Relaxed crystal structures

CuZr2Te4 (Fd-3m), relaxed in r2SCAN:
{"group": "Fd-3m", "origin": 2, "cell": {"a": 11.711}, "sites": [["Cu", "8a", 0.125, 0.125, 0.125], ["Zr", "16d", 0.5, 0.5, 0.5], ["Te", "32e", 0.2503, 0.2503, 0.2503]]}

CuZr3Te6 (P31m), relaxed in r2SCAN:
{"group": "P31m", "cell": {"a": 6.998, "c": 6.791}, "sites": [["Zr", "3c", 0.3267, 0, 0], ["Te", "1a", 0, 0, 0.2671], ["Te", "2b", "1/3", "2/3", 0.2519], ["Te", "3c", 0.6455, 0, 0.7327], ["Cu", "1a", 0, 0, 0.6865]]}

CuZr3Te6 (P-31m), no spin, relaxed in r2SCAN:
{"group": "P-31m", "cell": {"a": 6.934, "c": 6.715}, "sites": [["Zr", "1a", 0, 0, 0], ["Zr", "2c", "1/3", "2/3", 0], ["Cu", "1b", 0, 0, 0.5], ["Te", "6k", 0.3359, 0, 0.2655]]}

Cu4Zr3Te8 (P3m1), relaxed in r2SCAN:
{"group": "P3m1", "cell": {"a": 8.362, "c": 6.678}, "sites": [["Zr", "3d", 0.4947, 0.5053, 0], ["Te", "3d", 0.1729, 0.8271, 0.2541], ["Te", "1c", "2/3", "1/3", 0.2496], ["Te", "3d", 0.8278, 0.1722, 0.7466], ["Te", "1b", "1/3", "2/3", 0.7393], ["Cu", "3d", 0.834, 0.166, 0.3594], ["Cu", "1a", 0, 0, 0.7739]]}

CuZr3Te6 (C2/m), relaxed in PBEsol:
{"group": "C2/m", "cell": {"a": 24.627, "b": 3.949, "c": 13.464, "beta": 122.38}, "sites": [["Zr", "2a", 0, 0, 0], ["Zr", "2c", 0, 0, 0.5], ["Zr", "4i", 0.3457, 0, 0.3388], ["Zr", "4i", 0.3469, 0, 0.8569], ["Te", "4i", 0.1062, 0, 0.2425], ["Te", "4i", 0.4452, 0, 0.5793], ["Te", "4i", 0.7763, 0, 0.9038], ["Te", "4i", 0.1055, 0, 0.7459], ["Te", "4i", 0.4505, 0, 0.0897], ["Te", "4i", 0.7872, 0, 0.4222], ["Cu", "4i", 0.7766, 0, 0.7041]]}

CuZr3Te6 (P31m), no spin, relaxed in r2SCAN:
{"group": "P31m", "cell": {"a": 6.998, "c": 6.79}, "sites": [["Zr", "3c", 0.3268, 0, 0], ["Te", "1a", 0, 0, 0.267], ["Te", "2b", "1/3", "2/3", 0.2519], ["Te", "3c", 0.6455, 0, 0.7327], ["Cu", "1a", 0, 0, 0.6874]]}

CuZr3Te6 (P21/m), relaxed in PBEsol:
{"group": "P2_1/m", "cell": {"a": 20.483, "b": 3.901, "c": 6.808, "beta": 87.47}, "sites": [["Zr", "2e", 0.1125, 0.75, 0.0441], ["Zr", "2e", 0.2659, 0.25, 0.0213], ["Zr", "2e", 0.4219, 0.75, 0.0048], ["Te", "2e", 0.0339, 0.25, 0.2829], ["Te", "2e", 0.2097, 0.75, 0.304], ["Te", "2e", 0.3672, 0.25, 0.2843], ["Te", "2e", 0.1501, 0.25, 0.7534], ["Te", "2e", 0.3127, 0.75, 0.7432], ["Te", "2e", 0.4739, 0.25, 0.7287], ["Cu", "2e", 0.0261, 0.25, 0.8891]]}

CuZr3Te6 (P21/m), relaxed in r2SCAN:
{"group": "P2_1/m", "cell": {"a": 21.139, "b": 4, "c": 7.191, "beta": 87.73}, "sites": [["Zr", "2e", 0.1104, 0.75, 0.0556], ["Zr", "2e", 0.2651, 0.25, 0.0307], ["Zr", "2e", 0.4216, 0.75, 0.0075], ["Te", "2e", 0.0305, 0.25, 0.2708], ["Te", "2e", 0.2082, 0.75, 0.2948], ["Te", "2e", 0.3675, 0.25, 0.2695], ["Te", "2e", 0.1476, 0.25, 0.7833], ["Te", "2e", 0.3104, 0.75, 0.7707], ["Te", "2e", 0.4726, 0.25, 0.7497], ["Cu", "2e", 0.0257, 0.25, 0.8975]]}

Cu2Zr2Te5 (P-3m1), no spin, relaxed in r2SCAN:
{"group": "P-3m1", "cell": {"a": 4.097, "c": 35.288}, "sites": [["Cu", "2c", 0, 0, 0.0362], ["Cu", "2d", "2/3", "1/3", 0.0128], ["Te", "2d", "1/3", "2/3", 0.0626], ["Te", "2d", "2/3", "1/3", 0.1582], ["Zr", "2c", 0, 0, 0.2075], ["Te", "2d", "1/3", "2/3", 0.2561], ["Te", "2d", "2/3", "1/3", 0.3535], ["Zr", "2c", 0, 0, 0.4024], ["Te", "2d", "1/3", "2/3", 0.4513]]}

Cu2Zr2Te5 (P-3m1), relaxed in r2SCAN:
{"group": "P-3m1", "cell": {"a": 4.097, "c": 35.287}, "sites": [["Cu", "2c", 0, 0, 0.0362], ["Cu", "2d", "2/3", "1/3", 0.0128], ["Te", "2d", "1/3", "2/3", 0.0626], ["Te", "2d", "2/3", "1/3", 0.1582], ["Zr", "2c", 0, 0, 0.2075], ["Te", "2d", "1/3", "2/3", 0.2561], ["Te", "2d", "2/3", "1/3", 0.3535], ["Zr", "2c", 0, 0, 0.4024], ["Te", "2d", "1/3", "2/3", 0.4513]]}

Cu2Zr2Te5 (C2/m), no spin, relaxed in r2SCAN:
{"group": "C2/m", "cell": {"a": 34.942, "b": 4.066, "c": 7.506, "beta": 106.74}, "sites": [["Zr", "4i", 0.2004, 0, 0.3653], ["Zr", "4i", 0.5994, 0, 0.079], ["Te", "4i", 0.7489, 0, 0.2523], ["Te", "4i", 0.1495, 0, 0.9816], ["Te", "4i", 0.5543, 0, 0.6891], ["Te", "4i", 0.6509, 0, 0.4663], ["Te", "4i", 0.0514, 0, 0.2025], ["Cu", "4i", 0.0302, 0, 0.8431], ["Cu", "4i", 0.5194, 0, 0.3199]]}

Cu2Zr5Te12 (P-3m1), relaxed in PBEsol:
{"group": "P-3m1", "cell": {"a": 3.97, "c": 39.127}, "sites": [["Te", "2c", 0, 0, 0.0353], ["Cu", "2d", "1/3", "2/3", 0.0575], ["Te", "2d", "1/3", "2/3", 0.1217], ["Zr", "2c", 0, 0, 0.1675], ["Te", "2d", "2/3", "1/3", 0.2119], ["Te", "2d", "1/3", "2/3", 0.2881], ["Zr", "2c", 0, 0, 0.3334], ["Te", "2d", "2/3", "1/3", 0.3784], ["Te", "2d", "1/3", "2/3", 0.4548], ["Zr", "1b", 0, 0, 0.5]]}

Cu3Zr5Te12 (P-3m1), relaxed in PBEsol:
{"group": "P-3m1", "cell": {"a": 3.935, "c": 40.025}, "sites": [["Cu", "1a", 0, 0, 0], ["Cu", "2d", "1/3", "2/3", 0.0202], ["Zr", "1b", 0, 0, 0.5], ["Zr", "2c", 0, 0, 0.1738], ["Zr", "2c", 0, 0, 0.3369], ["Te", "2d", "1/3", "2/3", 0.1291], ["Te", "2d", "1/3", "2/3", 0.2924], ["Te", "2d", "1/3", "2/3", 0.4554], ["Te", "2d", "1/3", "2/3", 0.6185], ["Te", "2d", "1/3", "2/3", 0.7817], ["Te", "2d", "1/3", "2/3", 0.9501]]}

Cu3Zr5Te12 (P-3m1), relaxed in r2SCAN:
{"group": "P-3m1", "cell": {"a": 4.043, "c": 42.346}, "sites": [["Cu", "1a", 0, 0, 0], ["Cu", "2d", "1/3", "2/3", 0.019], ["Zr", "1b", 0, 0, 0.5], ["Zr", "2c", 0, 0, 0.1724], ["Zr", "2c", 0, 0, 0.3361], ["Te", "2d", "1/3", "2/3", 0.1309], ["Te", "2d", "1/3", "2/3", 0.2947], ["Te", "2d", "1/3", "2/3", 0.4586], ["Te", "2d", "1/3", "2/3", 0.6226], ["Te", "2d", "1/3", "2/3", 0.7863], ["Te", "2d", "1/3", "2/3", 0.9539]]}

Cu3Zr5Te12 (P2/m), relaxed in r2SCAN:
{"group": "P2/m", "cell": {"a": 21.489, "b": 3.971, "c": 7.01, "beta": 88.19}, "sites": [["Cu", "1a", 0, 0, 0], ["Cu", "2n", 0.0541, 0.5, 0.1598], ["Zr", "2n", 0.1764, 0.5, 0.0412], ["Zr", "2m", 0.3375, 0, 0.0203], ["Zr", "1e", 0.5, 0.5, 0], ["Te", "2m", 0.1176, 0, 0.3047], ["Te", "2n", 0.2836, 0.5, 0.2808], ["Te", "2m", 0.446, 0, 0.2592], ["Te", "2n", 0.0649, 0.5, 0.7862], ["Te", "2m", 0.2281, 0, 0.7812], ["Te", "2n", 0.3912, 0.5, 0.7611]]}

Cu3Zr5Te12 (P2/m), relaxed in r2SCAN:
{"group": "P2/m", "cell": {"a": 6.988, "b": 4.052, "c": 42.418, "beta": 90.54}, "sites": [["Cu", "2m", -0.0251, 0, 0.0296], ["Cu", "2m", 0.3262, 0, 0.0122], ["Cu", "2n", 0.7822, 0.5, 0.0209], ["Te", "2m", 0.373, 0, 0.9504], ["Te", "2n", 0.8258, 0.5, 0.955], ["Zr", "1c", 0, 0, 0.5], ["Zr", "1h", 0.5, 0.5, 0.5], ["Zr", "2m", -0.0166, 0, 0.1729], ["Zr", "2n", 0.4839, 0.5, 0.1727], ["Zr", "2m", -0.0082, 0, 0.3363], ["Zr", "2n", 0.4918, 0.5, 0.3363], ["Te", "2m", 0.3145, 0, 0.1315], ["Te", "2n", 0.8154, 0.5, 0.1314], ["Te", "2m", 0.3231, 0, 0.295], ["Te", "2n", 0.8231, 0.5, 0.295], ["Te", "2m", 0.3314, 0, 0.4587], ["Te", "2n", 0.8314, 0.5, 0.4587], ["Te", "2m", 0.3396, 0, 0.6224], ["Te", "2n", 0.8396, 0.5, 0.6224], ["Te", "2m", 0.348, 0, 0.786], ["Te", "2n", 0.8475, 0.5, 0.786]]}
